Relaxed surfaces of CaRhO3 (Cmcm)

Miller indices refer to the conventional cell with roughly a = 3.1 Å, b = 9.8 Å, c = 7.3 Å. A slab's termination, or an adsorbate's site, needn't be the most stable one. Unless it was free, the lattice is the bulk crystal's, which may come from another functional.

A (001) slab (2 Ca, 6 O and 2 Rh atoms, net moment 1.8 μB), relaxed in RPBE with the first 5 atoms held:
10
Lattice="3.1697 0 0 1.5848 5.0061 0 0 0 20.9673" pbc="T T F"
O 1.585 1.255 8.982
Rh 0 0 9.365
O 3.17 3.751 9.747
O 3.17 0.763 11.22
Ca 1.585 2.479 11.22
O 1.585 4.293 7.502
Ca 3.17 2.702 7.79
O 3.17 3.69 12.639
Rh 1.585 4.928 12.984
O 1.585 0.96 13.553

A (001) slab (2 Ca, 6 O and 2 Rh atoms, net moment 1.8 μB), relaxed in RPBE with the first 5 atoms held:
10
Lattice="3.1697 0 0 1.5848 5.0061 0 0 0 20.9673" pbc="T T F"
O 1.585 4.293 6.252
Ca 3.17 2.702 6.54
O 1.585 1.255 7.732
Rh 0 0 8.115
O 3.17 3.751 8.497
O 3.17 0.854 9.936
Ca 1.585 2.548 10.105
O 3.17 3.831 11.433
Rh 3.17 0.068 11.727
O 1.585 1.15 12.239

A (001) slab with H added as an adsorbate (4 Ca, 1 H, 12 O and 4 Rh atoms, net moment 2.4 μB), relaxed in RPBE with the first 10 atoms held:
21
Lattice="1.5848 5.0061 0 -6.3393 0 0 0 0 20.9673" pbc="T T F"
O -4.754 4.293 6.252
O -1.585 4.293 6.252
Ca -3.17 2.702 6.54
Ca 0 2.702 6.54
O -4.754 1.255 7.732
O -1.585 1.255 7.732
Rh -3.17 0 8.115
Rh 0 0 8.115
O -3.17 3.751 8.497
O 0 3.751 8.497
O -3.189 0.828 9.947
O 0.018 0.829 9.943
Ca -4.756 2.556 9.993
Ca -1.586 2.5 10.078
O -0.002 3.717 11.466
O -3.167 3.797 11.45
Rh -1.546 4.979 11.716
Rh 1.545 4.981 11.714
O -4.755 1.28 12.139
O -1.585 1.05 12.246
H -4.76 1.659 13.031

A (001) slab with H added as an adsorbate (4 Ca, 1 H, 12 O and 4 Rh atoms, net moment 2.5 μB), relaxed in RPBE with the first 10 atoms held:
21
Lattice="1.5848 5.0061 0 -6.3393 0 0 0 0 20.9673" pbc="T T F"
O -4.754 0.96 6.165
O -1.585 0.96 6.165
Rh -4.754 4.929 6.733
Rh -1.585 4.929 6.733
O -3.17 3.69 7.078
O 0 3.69 7.078
O -3.17 0.763 8.497
O 0 0.763 8.497
Ca -4.754 2.479 8.497
Ca -1.585 2.479 8.497
O -3.17 3.688 9.929
O 0.004 3.684 9.928
Rh -1.573 4.955 10.34
Rh -4.762 4.923 10.373
O -4.724 1.199 10.842
O -1.6 1.215 10.852
Ca 0.049 2.453 11.846
Ca -3.171 2.72 11.913
O -4.842 4.16 12.281
O -1.477 4.25 12.401
H -0.61 4.638 12.65

A (001) slab with CH3 added as an adsorbate (1 C, 4 Ca, 3 H, 12 O and 4 Rh atoms, net moment 2.4 μB), relaxed in RPBE with the first 10 atoms held:
24
Lattice="1.5848 5.0061 0 -6.3393 0 0 0 0 20.9673" pbc="T T F"
O -4.754 4.293 6.252
O -1.585 4.293 6.252
Ca -3.17 2.702 6.54
Ca 0 2.702 6.54
O -4.754 1.255 7.732
O -1.585 1.255 7.732
Rh -3.17 0 8.115
Rh 0 0 8.115
O -3.17 3.751 8.497
O 0 3.751 8.497
O -3.201 0.827 9.952
O 0.031 0.825 9.951
Ca -4.756 2.553 9.998
Ca -1.584 2.486 10.065
O -0.001 3.704 11.439
O -3.165 3.778 11.442
Rh -1.549 4.963 11.712
Rh 1.552 4.966 11.716
O -1.584 1.03 12.249
O -4.753 1.241 12.238
C -4.753 1.635 13.615
H -3.854 2.237 13.818
H 0.683 2.228 13.82
H -4.745 0.757 14.288
